Relaxed point defects in VLiBeO4 (I-4)

Each is one defect in a periodic cell, named by the atoms that it adds and removes. Nearby atoms may have rearranged, and its site needn't be the most stable one. Unless it was free, the lattice is the bulk crystal's, which may come from another functional.

One O vacancy (Be15Li15O59V15, net moment 2 μB), relaxed in r2SCAN+U:
104
Lattice="8.9876 4.4938 0 4.4938 -8.9876 0 -20.2222 6.7407 -11.4388" pbc="T T T"
Li -17.952 4.528 -11.392
Li -13.434 4.527 -11.424
V -11.209 6.765 -11.434
Li -13.473 9.016 -11.416
O -11.991 1.066 -10.548
O -14.918 3.437 -10.497
O -10.428 3.476 -10.478
O -7.454 5.485 -10.548
O -16.454 5.558 -10.497
O -11.998 5.567 -10.486
O -14.917 7.95 -10.483
O -10.447 7.95 -10.476
O -7.658 1.005 -10.432
Be -11.228 0.028 -9.557
Be -6.812 0.037 -9.557
Be -15.703 4.5 -9.529
Be -11.223 4.522 -9.532
Be -6.918 4.791 -9.304
O -10.205 0.785 -8.558
O -5.691 0.803 -8.591
O -12.264 3.731 -8.561
O -3.321 3.745 -8.6
O -14.656 5.282 -8.563
O -5.695 5.35 -8.567
O -7.774 8.215 -8.576
O -7.786 -0.798 -8.522
O -7.784 3.761 -8.549
O -10.178 5.305 -8.542
V -4.493 0.029 -7.653
Li -6.761 2.236 -7.667
V -8.958 -4.466 -7.615
Li -6.733 -2.201 -7.611
V -8.987 0.014 -7.626
Li -11.225 2.251 -7.641
Li -2.226 2.27 -7.637
V -9.013 4.516 -7.585
V -4.486 4.53 -7.632
Li -6.732 6.856 -7.486
O -8.181 -3.264 -6.68
O -3.718 -3.275 -6.664
O -5.26 -1.159 -6.685
O -0.748 -1.161 -6.657
O -8.198 1.225 -6.698
O -3.705 1.233 -6.722
O -9.788 3.307 -6.672
O -5.27 3.335 -6.709
O -0.777 3.321 -6.664
O -3.701 5.711 -6.684
Be -4.489 -2.201 -5.709
Be 0.032 -2.212 -5.697
Be -8.972 2.253 -5.721
Be -4.472 2.278 -5.747
Be 0.013 2.27 -5.711
O -3.421 -1.435 -4.766
O 1.086 -1.435 -4.752
O -5.526 1.5 -4.795
O -1.031 1.481 -4.759
O 3.46 1.501 -4.753
O -7.918 3.07 -4.793
O -3.42 3.073 -4.807
O -1.025 5.959 -4.767
O -1.024 -2.99 -4.746
O 1.066 3.043 -4.736
V -6.714 2.295 -3.853
Li 0.04 -4.453 -3.817
V -2.225 -2.205 -3.804
V 2.291 -2.222 -3.818
Li -4.479 0.028 -3.846
Li 0.022 0.039 -3.777
Li 4.536 0.042 -3.827
V -2.242 2.279 -3.843
V 2.269 2.27 -3.796
Li 0.012 4.51 -3.814
O -1.435 -5.503 -2.909
O 1.506 -3.404 -2.86
O 5.985 -3.394 -2.91
O -1.459 -1 -2.868
O 3.112 -1.025 -2.921
O -3.07 1.089 -2.944
O 5.989 1.084 -2.864
O -1.466 3.474 -2.892
O 1.525 1.067 -2.841
O 3.059 3.47 -2.845
Be 2.266 -4.477 -1.907
Be 6.778 -4.405 -1.946
Be 2.332 -0.026 -1.896
Be 6.786 0.029 -1.914
Be -2.251 0.108 -1.919
O 3.216 -8.085 -0.992
O 5.727 -5.224 -1.006
O 3.423 0.803 -0.999
O 7.831 0.807 -0.955
O 5.66 3.765 -0.992
O 3.337 -3.708 -0.932
O 7.804 -3.651 -0.946
O 1.396 -0.795 -0.906
O 5.766 -0.777 -0.934
O 10.214 -0.753 -0.936
Li 7.072 -6.555 -0.465
V -0.095 -0.192 -0.203
V 4.545 -4.485 -0.023
V 9.015 -4.437 -0.01
Li 11.278 -2.264 -0.036
V 4.562 0.005 -0.002
